Relaxed point defects in PAs3B4 (Pmc21)

Each is one defect in a periodic cell, named by the atoms that it adds and removes. Nearby atoms may have rearranged, and its site needn't be the most stable one. Unless it was free, the lattice is the bulk crystal's, which may come from another functional.

One interstitial As atom (As49B64P16, charge +3), loosely relaxed in r2SCAN:
129
Lattice="-6.6573 0 10.9515 -6.6573 0 -10.9515 -6.6573 -11.5275 0" pbc="T T T"
B -11.577 -10.596 -8.879
B -9.992 -7.63 -8.863
B -8.468 -4.871 -8.866
B -6.658 -1.841 -8.941
As -13.315 -11.46 -8.166
As -11.656 -8.65 -8.197
P -10.041 -5.804 -8.18
As -8.46 -2.816 -8.11
B -9.994 -5.789 -6.229
B -13.317 -11.463 -6.111
B -11.713 -8.68 -6.136
B -8.269 -2.907 -6.076
P -13.316 -9.606 -5.466
As -9.987 -9.631 -5.472
As -11.659 -6.73 -5.472
As -8.335 -6.74 -5.469
As -10.003 -3.878 -5.459
P -6.659 -3.849 -5.461
As -8.33 -0.94 -5.458
As -4.989 -0.941 -5.458
B -13.315 -9.601 -3.476
B -13.316 -3.839 -3.483
B -6.659 -3.841 -3.469
B -16.646 -9.689 -3.383
B -9.984 -9.688 -3.382
B -15.051 -6.713 -3.397
B -11.582 -6.711 -3.396
B -8.378 -6.714 -3.401
B -9.98 -3.931 -3.372
B -11.583 -0.93 -3.404
B -8.386 -0.936 -3.384
B -4.931 -0.936 -3.384
As -13.318 -5.777 -2.751
P -9.972 -5.784 -2.754
As -11.645 -2.882 -2.753
As -14.987 -8.66 -2.732
As -11.645 -8.658 -2.732
As -8.324 -8.66 -2.733
As -6.661 -5.775 -2.73
As -8.326 -2.888 -2.728
As -4.992 -2.888 -2.729
P -9.987 -0.003 -2.733
As -6.659 -0.002 -2.722
P -3.33 -0.003 -2.733
B -16.642 -11.512 -0.777
B -9.991 -11.511 -0.777
B -9.901 -5.814 -0.81
B -14.926 -8.637 -0.673
B -11.707 -8.637 -0.674
B -8.254 -8.635 -0.671
B -13.317 -5.872 -0.685
B -6.658 -5.848 -0.666
B -8.254 -2.87 -0.669
B -5.066 -2.87 -0.671
B -11.681 -2.841 -0.692
B -6.659 -0.073 -0.663
As -15.082 -4.872 -0.106
As -11.553 -4.874 -0.108
P -13.319 -1.84 -0.083
As -18.301 -10.575 -0.006
As -14.978 -10.583 -0.006
As -11.655 -10.584 -0.006
As -8.332 -10.575 -0.006
As -16.658 -7.699 -0.003
P -13.317 -7.717 -0.016
As -9.975 -7.699 -0.001
P -6.66 -7.697 -0.004
As -8.302 -4.821 -0.004
As -5.015 -4.82 -0.006
As -9.966 -1.895 -0.01
P -6.66 -1.926 -0.007
As -3.356 -1.893 -0.012
As -13.312 -3.858 1.376
B -13.315 -7.771 1.966
B -6.659 -7.704 1.99
B -6.659 -1.928 1.984
B -15.038 -10.602 2.068
B -11.595 -10.602 2.068
B -8.398 -10.597 2.071
B -9.981 -7.631 2.089
B -11.504 -4.873 2.087
B -8.373 -4.836 2.072
B -4.943 -4.835 2.071
B -9.921 -1.811 2.069
B -3.396 -1.811 2.067
P -16.631 -11.513 2.749
P -10.001 -11.513 2.748
As -14.995 -8.669 2.747
As -11.635 -8.669 2.749
As -6.659 -0.004 2.749
As -8.318 -8.652 2.755
As -13.319 -5.916 2.84
P -9.933 -5.803 2.773
As -6.657 -5.779 2.756
As -8.3 -2.892 2.754
As -5.016 -2.891 2.753
As -11.514 -2.813 2.844
B -9.984 -5.79 4.724
B -9.984 -0.016 4.706
B -3.335 -0.016 4.706
B -13.317 -11.466 4.811
B -14.918 -8.683 4.806
B -11.715 -8.682 4.808
B -8.262 -8.68 4.816
B -6.66 -5.705 4.819
B -8.257 -2.907 4.817
B -5.058 -2.907 4.816
B -13.319 -5.71 4.876
B -11.705 -2.908 4.877
P -13.316 -9.614 5.467
As -9.988 -9.631 5.479
As -11.644 -6.739 5.482
As -8.318 -6.73 5.48
As -9.969 -3.876 5.493
P -6.658 -3.851 5.473
As -8.322 -0.953 5.471
As -4.997 -0.953 5.471
B -13.315 -9.595 7.457
B -8.39 -0.929 7.548
B -11.598 -6.713 7.551
B -9.992 -3.931 7.581
As -13.316 -11.522 8.198
As -11.65 -8.659 8.218
P -10.004 -5.785 8.197
As -8.33 -2.882 8.198
B -10.073 -5.815 10.141
B -11.722 -8.635 10.28
B -8.298 -2.842 10.261
B -6.659 -0.002 10.254

One interstitial As atom (As49B64P16, charge -1), loosely relaxed in r2SCAN:
129
Lattice="-6.6573 0 10.9515 -6.6573 0 -10.9515 -6.6573 -11.5275 0" pbc="T T T"
B -6.658 -1.917 -8.977
B -11.588 -10.565 -8.896
B -9.993 -7.611 -8.899
B -8.386 -4.822 -8.896
P -9.994 -5.763 -8.252
As -13.324 -11.509 -8.233
As -11.664 -8.638 -8.157
As -8.331 -2.872 -8.231
B -9.988 -5.776 -6.276
B -13.317 -11.45 -6.162
B -8.262 -2.895 -6.173
B -11.692 -8.672 -6.11
P -13.312 -9.608 -5.467
As -11.646 -6.709 -5.48
As -8.32 -6.709 -5.486
As -9.981 -3.862 -5.491
P -6.65 -3.813 -5.529
As -8.319 -0.949 -5.493
As -4.994 -0.934 -5.506
As -9.97 -9.621 -5.45
B -6.638 -3.783 -3.559
B -13.279 -9.595 -3.486
B -13.301 -3.821 -3.483
B -16.604 -9.716 -3.41
B -9.941 -9.667 -3.358
B -15.02 -6.686 -3.395
B -11.562 -6.687 -3.4
B -8.361 -6.68 -3.394
B -9.969 -3.914 -3.389
B -11.578 -0.927 -3.394
B -8.379 -0.925 -3.411
B -4.919 -0.909 -3.435
As -6.629 -5.692 -2.821
As -4.974 -2.847 -2.763
As -13.306 -11.521 -2.734
P -9.983 -11.525 -2.742
As -14.941 -8.653 -2.743
As -11.615 -8.638 -2.721
As -8.282 -8.626 -2.665
As -13.29 -5.756 -2.727
P -9.964 -5.758 -2.73
As -11.631 -2.875 -2.733
As -8.306 -2.873 -2.749
P -9.973 -0.004 -2.727
B -16.641 -11.509 -0.776
B -9.956 -5.75 -0.769
B -6.582 -5.564 -0.83
B -3.385 -0.047 -0.797
B -14.774 -8.63 -0.688
B -11.694 -8.611 -0.656
B -13.27 -5.822 -0.664
B -11.691 -2.841 -0.671
B -8.251 -2.847 -0.676
B -5.017 -2.763 -0.702
B -6.664 -0.06 -0.666
B -8.464 -8.73 -0.6
As -8.442 -10.679 -0.016
As -14.967 -10.564 -0.013
As -11.658 -10.578 -0.007
As -18.298 -10.5 -0.034
As -16.411 -7.66 -0.046
P -13.253 -7.684 -0.009
As -10.033 -7.656 0.034
As -5.722 -7.142 -0.043
As -14.928 -4.777 -0.02
As -11.616 -4.794 -0.008
As -8.285 -4.801 -0.025
As -4.922 -4.653 -0.047
P -13.293 -1.89 -0.017
As -9.966 -1.88 -0.012
P -6.645 -1.904 -0.017
As -3.328 -1.894 -0.015
P -7.045 -8.603 0.613
B -13.322 -7.694 1.988
B -4.952 -4.838 2.033
B -6.656 -1.926 1.983
B -15.042 -10.586 2.067
B -11.595 -10.599 2.077
B -8.437 -10.62 2.092
B -10.027 -7.605 2.132
B -11.582 -4.819 2.071
B -8.383 -4.83 2.057
B -3.352 -1.858 2.079
B -9.979 -1.829 2.079
B -6.84 -7.793 2.306
P -16.647 -11.508 2.73
As -13.321 -11.524 2.747
As -14.994 -8.642 2.748
As -13.316 -5.757 2.731
P -9.988 -5.751 2.737
As -6.685 -5.781 2.749
As -11.642 -2.862 2.72
As -8.325 -2.877 2.73
As -5.005 -2.894 2.744
As -11.675 -8.649 2.76
P -3.358 -0.03 2.751
As -8.468 -8.703 2.943
B -16.639 -11.525 4.693
B -9.975 -5.762 4.692
B -3.342 -0.034 4.702
B -13.316 -11.452 4.817
B -14.913 -8.664 4.813
B -11.712 -8.672 4.824
B -13.312 -5.684 4.795
B -6.661 -5.688 4.814
B -11.704 -2.884 4.775
B -8.253 -2.897 4.797
B -5.058 -2.907 4.808
B -8.323 -8.706 4.935
As -11.638 -6.699 5.445
As -10.004 -9.671 5.511
P -13.317 -9.596 5.487
As -8.326 -6.715 5.486
As -9.982 -3.846 5.459
P -6.658 -3.841 5.475
As -5.001 -0.958 5.479
As -8.324 -0.944 5.466
B -13.282 -9.578 7.49
B -11.549 -6.669 7.513
B -8.375 -0.917 7.545
B -9.968 -3.895 7.552
As -11.554 -8.642 8.126
As -13.305 -11.512 8.226
P -9.955 -5.739 8.204
As -8.309 -2.864 8.213
B -11.324 -8.625 10.08
B -9.918 -5.703 10.157
B -8.236 -2.827 10.275
B -6.666 -0.032 10.285

One interstitial As atom (As49B64P16, charge -3), loosely relaxed in r2SCAN:
129
Lattice="-6.6573 0 10.9515 -6.6573 0 -10.9515 -6.6573 -11.5275 0" pbc="T T T"
B -10.002 -7.595 -8.859
B -8.408 -4.842 -8.881
As -11.641 -8.653 -8.21
P -9.975 -5.775 -8.221
As -8.308 -2.879 -8.221
As -7.443 -0.128 -7.741
B -9.981 -5.771 -6.262
B -11.713 -8.658 -6.139
B -8.257 -2.89 -6.141
B -13.387 -11.355 -5.921
As -9.983 -9.616 -5.485
As -11.64 -6.705 -5.484
As -8.316 -6.712 -5.494
As -9.972 -3.862 -5.491
P -6.663 -3.834 -5.49
As -5.021 -0.915 -5.542
P -13.318 -9.533 -5.402
As -8.367 -0.955 -5.367
B -13.305 -3.828 -3.508
B -6.66 -3.821 -3.493
B -16.636 -9.673 -3.386
B -9.974 -9.678 -3.387
B -13.311 -9.546 -3.434
B -15.038 -6.679 -3.396
B -11.577 -6.691 -3.401
B -8.379 -6.7 -3.41
B -9.975 -3.926 -3.405
B -11.605 -0.915 -3.399
B -4.919 -0.915 -3.433
B -8.415 -0.944 -3.336
As -11.627 -2.882 -2.768
As -4.986 -2.868 -2.755
P -16.648 -11.524 -2.729
As -13.313 -11.516 -2.734
P -9.964 -11.525 -2.744
As -8.301 -8.658 -2.74
As -14.988 -8.624 -2.708
As -11.627 -8.635 -2.707
As -13.307 -5.752 -2.729
P -9.973 -5.766 -2.743
As -6.653 -5.755 -2.74
As -8.331 -2.888 -2.707
B -16.61 -11.485 -0.802
B -9.935 -11.516 -0.771
B -9.972 -5.777 -0.783
B -8.224 -8.658 -0.665
B -14.911 -8.612 -0.653
B -13.304 -5.837 -0.662
B -6.655 -5.825 -0.668
B -11.687 -2.914 -0.728
B -8.28 -2.853 -0.651
B -5.051 -2.852 -0.683
B -6.632 -0.063 -0.673
B -11.69 -8.625 -0.649
As -18.179 -10.431 -0.085
P -13.334 -2.144 -0.077
B -13.196 -0.162 -0.083
As -14.949 -10.574 -0.004
As -11.624 -10.588 -0.004
P -13.307 -7.683 0
As -9.952 -7.685 0.002
P -6.64 -7.681 -0.02
As -16.638 -7.639 -0.005
As -14.986 -4.826 -0.012
As -11.627 -4.843 -0.004
As -8.324 -4.812 -0.004
As -4.982 -4.808 -0.018
As -10.025 -1.872 -0.001
P -6.658 -1.92 -0.014
As -3.309 -1.909 -0.022
As -8.277 -10.597 0.091
B -13.258 -2.525 1.762
As -12.479 -0.508 1.818
B -17.899 -10.424 1.938
B -13.324 -7.688 1.99
B -6.648 -7.709 1.98
B -6.647 -1.937 1.979
B -14.958 -10.595 2.071
B -11.646 -10.593 2.072
B -8.609 -10.448 2.123
B -9.975 -7.607 2.092
B -11.538 -4.948 2.068
B -8.378 -4.849 2.068
B -4.915 -4.835 2.067
B -10.007 -1.825 2.082
B -3.317 -1.817 2.073
P -16.518 -11.476 2.712
P -10.096 -11.487 2.742
As -14.98 -8.642 2.724
As -11.653 -8.639 2.726
As -13.319 -5.772 2.725
P -9.964 -5.805 2.731
As -6.643 -5.773 2.734
As -11.597 -3.049 2.716
As -8.327 -2.886 2.718
As -4.97 -2.878 2.724
As -6.646 -0.007 2.737
As -8.343 -8.591 2.766
B -16.641 -11.511 4.661
B -9.984 -5.767 4.686
B -3.365 -0.005 4.72
B -13.323 -11.453 4.794
B -14.916 -8.658 4.786
B -11.713 -8.654 4.785
B -8.263 -8.63 4.832
B -13.319 -5.687 4.792
B -6.652 -5.691 4.803
B -11.736 -2.901 4.776
B -8.258 -2.9 4.781
B -5.046 -2.894 4.794
P -13.316 -9.592 5.44
As -11.652 -6.699 5.443
As -9.999 -3.847 5.445
P -6.652 -3.835 5.45
As -8.335 -0.942 5.449
As -9.991 -9.611 5.475
As -8.327 -6.688 5.483
As -5.015 -0.94 5.485
B -13.307 -9.597 7.411
B -11.577 -6.673 7.515
B -9.988 -3.914 7.528
B -8.364 -0.913 7.516
As -11.649 -8.614 8.171
P -9.984 -5.748 8.204
As -8.335 -2.88 8.164
As -13.323 -11.491 8.254
B -11.676 -8.539 10.214
B -9.974 -5.751 10.165
B -8.286 -2.927 10.202

One interstitial As atom (As49B64P16, charge -2, atomic moments summing to 0.5 μB), loosely relaxed in r2SCAN:
129
Lattice="-6.6573 0 10.9515 -6.6573 0 -10.9515 -6.6573 -11.5275 0" pbc="T T T"
As -5.876 -0.444 -9.148
B -9.998 -7.601 -8.86
B -8.403 -4.84 -8.882
As -11.642 -8.656 -8.206
P -9.974 -5.774 -8.22
As -8.308 -2.874 -8.213
As -7.486 -0.119 -7.738
B -9.982 -5.774 -6.261
B -11.713 -8.663 -6.136
B -8.258 -2.893 -6.136
B -13.388 -11.365 -5.931
As -9.983 -9.619 -5.483
As -11.642 -6.709 -5.484
As -8.316 -6.713 -5.493
As -9.975 -3.864 -5.49
P -6.662 -3.836 -5.488
As -5.021 -0.918 -5.538
P -13.32 -9.537 -5.406
As -8.374 -0.961 -5.363
B -13.308 -3.831 -3.507
B -6.658 -3.823 -3.491
B -16.636 -9.673 -3.387
B -9.974 -9.68 -3.386
B -13.313 -9.552 -3.436
B -15.04 -6.681 -3.396
B -11.577 -6.694 -3.401
B -8.377 -6.702 -3.41
B -9.976 -3.927 -3.402
B -11.606 -0.919 -3.397
B -4.921 -0.918 -3.431
B -8.416 -0.948 -3.334
As -11.63 -2.887 -2.767
As -4.985 -2.871 -2.753
P -16.648 -11.526 -2.733
As -13.315 -11.521 -2.734
As -8.304 -8.657 -2.74
As -14.987 -8.627 -2.711
As -11.629 -8.638 -2.712
As -13.306 -5.756 -2.732
P -9.973 -5.768 -2.744
As -6.652 -5.757 -2.74
As -8.33 -2.893 -2.709
P -3.311 0.001 -2.744
B -16.603 -11.49 -0.806
B -9.943 -11.513 -0.774
B -9.966 -5.777 -0.785
B -14.91 -8.614 -0.656
B -11.691 -8.626 -0.654
B -8.231 -8.649 -0.668
B -13.303 -5.836 -0.666
B -6.651 -5.826 -0.67
B -11.687 -2.913 -0.725
B -8.27 -2.859 -0.654
B -5.046 -2.853 -0.683
B -6.629 -0.067 -0.676
As -18.169 -10.43 -0.101
P -13.333 -2.122 -0.089
B -13.216 -0.133 -0.116
As -14.941 -10.577 -0.009
As -11.628 -10.587 -0.004
P -13.304 -7.684 -0.003
As -9.956 -7.682 0.001
P -6.641 -7.682 -0.022
As -16.633 -7.638 -0.007
As -14.985 -4.829 -0.014
As -11.619 -4.845 -0.011
As -8.318 -4.815 -0.006
As -4.982 -4.808 -0.017
As -10.011 -1.883 -0.006
P -6.651 -1.922 -0.015
As -3.309 -1.906 -0.023
As -8.299 -10.58 0.086
B -13.233 -2.444 1.793
B -17.899 -10.448 1.942
B -13.32 -7.685 1.99
B -6.648 -7.712 1.978
B -6.639 -1.939 1.978
B -14.956 -10.601 2.07
B -11.656 -10.59 2.07
B -8.633 -10.435 2.118
B -9.98 -7.599 2.091
B -11.531 -4.931 2.067
B -8.371 -4.854 2.067
B -4.913 -4.835 2.066
B -9.973 -1.845 2.085
B -3.318 -1.816 2.073
P -16.513 -11.494 2.72
P -10.112 -11.485 2.741
As -14.978 -8.646 2.727
As -11.654 -8.637 2.729
As -13.314 -5.765 2.729
P -9.963 -5.799 2.731
As -6.638 -5.777 2.735
As -11.58 -3.032 2.727
As -8.307 -2.896 2.722
As -4.965 -2.881 2.727
As -6.648 -0.01 2.739
As -8.349 -8.582 2.766
B -16.639 -11.518 4.667
B -9.985 -5.767 4.685
B -3.37 -0.006 4.721
B -13.325 -11.456 4.796
B -14.917 -8.661 4.789
B -11.715 -8.655 4.789
B -8.265 -8.632 4.831
B -13.317 -5.687 4.794
B -6.652 -5.696 4.803
B -11.728 -2.903 4.782
B -8.255 -2.902 4.785
B -5.047 -2.897 4.795
P -13.316 -9.595 5.444
As -11.651 -6.699 5.444
As -9.994 -3.85 5.45
As -9.992 -9.613 5.474
As -8.328 -6.69 5.482
P -6.651 -3.84 5.451
As -8.333 -0.946 5.454
As -5.017 -0.944 5.486
B -13.307 -9.599 7.42
B -11.578 -6.675 7.515
B -9.987 -3.915 7.532
B -8.368 -0.919 7.521
As -11.647 -8.616 8.168
P -9.985 -5.75 8.204
As -8.335 -2.883 8.166
As -13.324 -11.499 8.257
B -11.674 -8.535 10.209
B -9.975 -5.749 10.165
B -8.287 -2.925 10.204

One interstitial B atom (As48B65P16, charge +3), loosely relaxed in r2SCAN:
129
Lattice="-6.6573 0 10.9515 -6.6573 0 -10.9515 -6.6573 -11.5275 0" pbc="T T T"
B -6.723 -2.091 -9.047
B -11.57 -10.623 -8.882
B -9.995 -7.631 -8.857
B -8.424 -4.86 -8.868
As -11.661 -8.655 -8.195
P -10.016 -5.78 -8.194
As -8.381 -2.917 -8.181
As -6.64 -0.017 -8.211
B -10.001 -5.789 -6.234
B -13.317 -11.487 -6.148
B -11.716 -8.683 -6.139
B -8.277 -2.911 -6.126
P -13.321 -9.609 -5.485
As -9.988 -9.622 -5.466
As -11.662 -6.722 -5.469
As -8.337 -6.718 -5.468
As -10.005 -3.865 -5.456
P -6.68 -3.85 -5.473
As -8.329 -0.952 -5.47
As -4.99 -0.938 -5.47
B -13.32 -9.603 -3.49
B -13.331 -3.841 -3.458
B -6.659 -3.835 -3.48
B -16.65 -9.68 -3.386
B -9.987 -9.679 -3.378
B -15.064 -6.705 -3.41
B -11.594 -6.704 -3.393
B -8.385 -6.697 -3.395
B -9.989 -3.917 -3.355
B -11.586 -0.932 -3.37
B -8.383 -0.932 -3.395
B -4.929 -0.934 -3.391
P -16.636 -11.525 -2.73
As -14.988 -8.655 -2.735
As -11.652 -8.654 -2.73
As -8.327 -8.647 -2.728
As -13.337 -5.783 -2.745
P -9.991 -5.768 -2.735
As -6.66 -5.765 -2.726
As -11.66 -2.891 -2.696
As -8.32 -2.882 -2.727
As -4.997 -2.884 -2.727
As -6.657 -0.001 -2.724
P -3.33 0.001 -2.73
B -16.634 -11.496 -0.78
B -9.988 -11.514 -0.774
B -9.928 -5.755 -0.783
B -14.933 -8.636 -0.673
B -11.718 -8.625 -0.67
B -8.257 -8.613 -0.67
B -13.386 -5.884 -0.688
B -6.654 -5.834 -0.664
B -8.234 -2.856 -0.671
B -5.057 -2.865 -0.667
B -6.649 -0.064 -0.661
B -11.695 -2.817 -0.567
P -13.42 -1.859 -0.074
As -18.285 -10.562 -0.002
As -14.968 -10.578 0.005
As -11.645 -10.575 0.002
As -8.334 -10.57 -0.002
As -16.643 -7.665 0.004
P -13.335 -7.718 -0.006
As -9.992 -7.673 0.004
P -6.657 -7.685 0.002
As -11.699 -4.955 -0.044
As -14.992 -4.815 0.008
As -8.301 -4.801 0.005
As -4.997 -4.816 0.004
As -9.914 -1.865 0.02
P -6.642 -1.917 0.002
As -3.352 -1.899 0.005
B -12.374 -3.261 1.036
B -13.31 -7.689 1.984
B -6.659 -7.707 1.994
B -6.628 -1.924 1.994
B -15.007 -10.567 2.081
B -11.58 -10.592 2.078
B -8.38 -10.626 2.071
B -9.989 -7.618 2.092
B -11.634 -4.833 2.062
B -8.382 -4.826 2.076
B -4.941 -4.84 2.08
B -9.861 -1.772 2.095
B -3.339 -1.847 2.095
P -9.982 -5.753 2.735
P -16.595 -11.477 2.76
As -13.297 -11.518 2.76
As -8.317 -8.65 2.753
As -14.974 -8.619 2.756
As -11.651 -8.635 2.751
As -13.35 -5.751 2.77
As -6.663 -5.767 2.76
As -8.267 -2.875 2.766
As -4.989 -2.884 2.761
As -11.469 -2.797 2.799
P -3.334 0.001 2.754
B -10.003 -5.78 4.695
B -9.977 -0.009 4.712
B -3.332 -0.021 4.713
B -13.309 -11.462 4.825
B -14.919 -8.672 4.816
B -11.715 -8.671 4.811
B -8.266 -8.683 4.807
B -13.327 -5.708 4.823
B -6.666 -5.707 4.823
B -8.252 -2.903 4.825
B -5.06 -2.912 4.822
B -11.73 -2.912 4.863
P -13.316 -9.601 5.476
As -9.994 -9.627 5.478
As -11.659 -6.715 5.476
As -8.338 -6.72 5.466
As -9.979 -3.869 5.477
P -6.658 -3.843 5.493
As -4.994 -0.958 5.49
As -8.32 -0.943 5.482
B -13.316 -9.587 7.465
B -11.594 -6.697 7.552
B -10.003 -3.923 7.568
B -8.39 -0.928 7.555
As -13.318 -11.517 8.21
As -11.649 -8.646 8.224
P -9.995 -5.769 8.22
As -8.349 -2.885 8.208
B -9.998 -5.749 10.179
B -11.71 -8.61 10.284
B -8.306 -2.863 10.259
B -6.642 -0.009 10.269

One interstitial B atom (As48B65P16, charge +1), loosely relaxed in r2SCAN:
129
Lattice="-6.6573 0 10.9515 -6.6573 0 -10.9515 -6.6573 -11.5275 0" pbc="T T T"
B -6.639 -1.815 -8.996
B -11.591 -10.554 -8.867
B -9.979 -7.597 -8.853
B -8.369 -4.842 -8.873
As -13.318 -11.472 -8.191
As -11.646 -8.612 -8.2
P -9.979 -5.755 -8.201
As -8.29 -2.893 -8.204
B -9.986 -5.77 -6.238
B -13.321 -11.443 -6.132
B -11.713 -8.658 -6.137
B -8.255 -2.902 -6.134
P -13.313 -9.595 -5.47
As -9.989 -9.617 -5.471
As -11.65 -6.709 -5.471
As -8.326 -6.715 -5.47
As -9.991 -3.856 -5.46
P -6.659 -3.851 -5.486
As -8.32 -0.947 -5.476
As -4.996 -0.935 -5.493
B -13.313 -9.59 -3.477
B -13.307 -3.826 -3.453
B -6.644 -3.833 -3.489
B -16.64 -9.667 -3.387
B -9.983 -9.679 -3.379
B -15.04 -6.692 -3.396
B -11.583 -6.697 -3.394
B -8.384 -6.693 -3.397
B -11.586 -0.918 -3.371
B -8.383 -0.927 -3.397
B -4.926 -0.933 -3.405
B -9.988 -3.915 -3.348
P -16.638 -11.505 -2.74
As -13.312 -11.525 -2.731
P -9.985 -11.525 -2.734
As -14.981 -8.64 -2.728
As -11.644 -8.647 -2.726
As -8.324 -8.642 -2.728
As -13.311 -5.768 -2.724
P -9.985 -5.771 -2.727
As -6.654 -5.762 -2.728
As -11.644 -2.862 -2.661
As -8.314 -2.884 -2.741
As -4.985 -2.879 -2.73
B -9.982 -11.513 -0.773
B -16.636 -11.447 -0.79
B -9.972 -5.791 -0.775
B -14.915 -8.617 -0.666
B -11.71 -8.636 -0.663
B -8.257 -8.614 -0.666
B -13.322 -5.869 -0.666
B -6.65 -5.831 -0.662
B -8.218 -2.904 -0.685
B -5.046 -2.864 -0.666
B -6.658 -0.068 -0.666
B -11.709 -2.936 -0.505
As -18.31 -10.557 0.007
As -14.965 -10.553 0.002
As -11.649 -10.589 0.001
As -8.336 -10.548 0.004
As -16.639 -7.659 0.003
P -13.318 -7.708 -0.001
As -9.978 -7.689 0.004
P -6.655 -7.681 -0.001
As -11.645 -4.93 0.014
As -14.966 -4.826 0
As -8.323 -4.836 0.001
As -4.988 -4.813 0.003
P -6.648 -1.92 0
As -3.321 -1.898 0.005
P -13.391 -1.818 -0.011
As -9.876 -1.809 -0.044
B -11.686 -2.049 1.049
B -13.322 -7.735 1.992
B -6.661 -7.683 1.995
B -6.673 -1.934 1.995
B -10.034 -1.758 2.034
B -15.044 -10.587 2.08
B -11.587 -10.615 2.082
B -8.393 -10.578 2.082
B -9.974 -7.648 2.097
B -11.584 -5.009 2.073
B -8.399 -4.846 2.079
B -4.926 -4.828 2.084
B -3.31 -1.848 2.099
P -16.655 -11.484 2.745
As -11.646 -8.667 2.749
As -11.635 -3.092 2.737
As -8.363 -2.89 2.736
As -14.987 -8.65 2.751
As -8.318 -8.646 2.753
As -13.334 -5.828 2.761
P -9.965 -5.827 2.755
As -6.658 -5.755 2.756
As -4.988 -2.881 2.754
As -6.665 -0.005 2.753
P -3.323 -0.004 2.751
B -9.984 -5.793 4.709
B -9.986 0 4.702
B -3.33 -0.014 4.713
B -13.316 -11.461 4.821
B -14.919 -8.667 4.813
B -11.712 -8.674 4.811
B -8.258 -8.666 4.815
B -13.315 -5.71 4.819
B -6.657 -5.689 4.825
B -11.713 -2.891 4.82
B -8.268 -2.899 4.81
B -5.054 -2.9 4.819
P -13.316 -9.604 5.473
As -9.985 -9.623 5.475
As -11.65 -6.723 5.48
As -8.318 -6.714 5.482
As -9.982 -3.871 5.469
P -6.654 -3.833 5.483
As -4.995 -0.953 5.488
As -8.328 -0.945 5.471
B -13.313 -9.582 7.465
B -11.583 -6.694 7.557
B -9.988 -3.918 7.569
B -8.386 -0.927 7.552
As -13.321 -11.506 8.218
As -11.644 -8.639 8.225
P -9.983 -5.762 8.221
As -8.327 -2.88 8.216
B -9.981 -5.748 10.182
B -11.707 -8.609 10.288
B -8.262 -2.885 10.275
B -6.671 -0.002 10.276

One interstitial B atom (As48B65P16, charge +2, atomic moments summing to 0.6 μB), loosely relaxed in r2SCAN:
129
Lattice="-6.6573 0 10.9515 -6.6573 0 -10.9515 -6.6573 -11.5275 0" pbc="T T T"
B -6.634 -1.857 -8.992
B -11.588 -10.56 -8.865
B -9.978 -7.602 -8.854
B -8.371 -4.843 -8.875
As -13.304 -11.488 -8.184
As -11.645 -8.616 -8.198
P -9.983 -5.758 -8.199
As -8.311 -2.895 -8.206
B -9.985 -5.773 -6.238
B -13.32 -11.45 -6.126
B -11.711 -8.661 -6.136
B -8.251 -2.897 -6.134
P -13.314 -9.596 -5.472
As -9.987 -9.617 -5.473
As -11.65 -6.711 -5.473
As -8.326 -6.716 -5.47
As -9.992 -3.857 -5.47
P -6.667 -3.853 -5.473
As -8.322 -0.945 -5.473
As -4.995 -0.929 -5.473
B -13.312 -9.588 -3.481
B -13.315 -3.827 -3.459
B -6.645 -3.837 -3.478
B -16.64 -9.664 -3.387
B -9.986 -9.676 -3.381
B -15.04 -6.693 -3.395
B -11.584 -6.695 -3.396
B -8.384 -6.694 -3.396
B -9.982 -3.915 -3.356
B -11.586 -0.91 -3.378
B -8.38 -0.925 -3.394
B -4.928 -0.931 -3.391
P -16.635 -11.504 -2.746
As -13.312 -11.519 -2.729
P -9.987 -11.521 -2.732
As -14.978 -8.641 -2.729
As -11.645 -8.644 -2.727
As -8.327 -8.641 -2.729
As -13.311 -5.767 -2.728
P -9.985 -5.769 -2.73
As -6.654 -5.768 -2.728
As -11.644 -2.858 -2.702
As -8.314 -2.882 -2.743
As -4.986 -2.879 -2.727
B -16.635 -11.453 -0.793
B -9.987 -11.509 -0.774
B -9.973 -5.769 -0.777
B -14.916 -8.614 -0.668
B -11.71 -8.626 -0.665
B -8.258 -8.614 -0.667
B -13.321 -5.848 -0.668
B -6.645 -5.836 -0.664
B -8.196 -2.913 -0.685
B -5.047 -2.869 -0.667
B -6.654 -0.064 -0.666
B -11.709 -2.885 -0.555
As -9.865 -1.829 -0.07
As -18.309 -10.562 0.005
As -14.962 -10.557 0.001
As -11.649 -10.579 0.001
As -8.338 -10.555 0.002
As -16.641 -7.663 0.004
P -13.315 -7.697 -0.002
As -9.983 -7.679 0.004
P -6.655 -7.684 0
As -11.645 -4.886 0.012
As -14.977 -4.831 0.001
As -8.314 -4.84 0.001
As -4.989 -4.816 0.004
P -6.639 -1.915 0.001
As -3.334 -1.892 0.005
P -13.411 -1.845 -0.049
B -11.692 -2.065 1.048
B -13.32 -7.73 1.992
B -6.66 -7.688 1.995
B -6.662 -1.93 1.992
B -10.036 -1.796 2.048
B -15.044 -10.602 2.079
B -11.587 -10.606 2.08
B -8.389 -10.595 2.081
B -9.974 -7.643 2.097
B -11.581 -4.971 2.077
B -8.393 -4.848 2.077
B -4.925 -4.83 2.083
B -3.319 -1.842 2.096
As -8.34 -2.896 2.734
P -16.662 -11.499 2.754
As -14.989 -8.656 2.752
As -11.645 -8.661 2.751
As -8.314 -8.653 2.754
As -13.331 -5.817 2.764
P -9.964 -5.818 2.758
As -6.654 -5.759 2.758
As -11.628 -3.068 2.801
As -4.987 -2.886 2.756
As -6.659 -0.005 2.755
P -3.328 -0.001 2.752
B -9.984 -5.792 4.713
B -9.987 -0.005 4.709
B -3.33 -0.012 4.714
B -13.317 -11.458 4.822
B -14.918 -8.668 4.813
B -11.711 -8.673 4.812
B -8.259 -8.668 4.815
B -13.314 -5.709 4.823
B -6.657 -5.691 4.825
B -8.27 -2.895 4.81
B -5.054 -2.898 4.818
B -11.714 -2.888 4.875
P -13.316 -9.602 5.474
As -9.985 -9.622 5.477
As -11.65 -6.724 5.479
As -8.317 -6.716 5.483
As -9.974 -3.874 5.479
P -6.653 -3.835 5.477
As -4.996 -0.951 5.482
As -8.326 -0.944 5.474
B -13.315 -9.579 7.466
B -11.583 -6.695 7.555
B -9.991 -3.921 7.576
B -8.39 -0.925 7.553
As -13.323 -11.505 8.21
As -11.646 -8.641 8.222
P -9.985 -5.767 8.221
As -8.331 -2.877 8.21
B -9.988 -5.753 10.18
B -11.709 -8.611 10.285
B -8.292 -2.896 10.272
B -6.671 -0.013 10.269
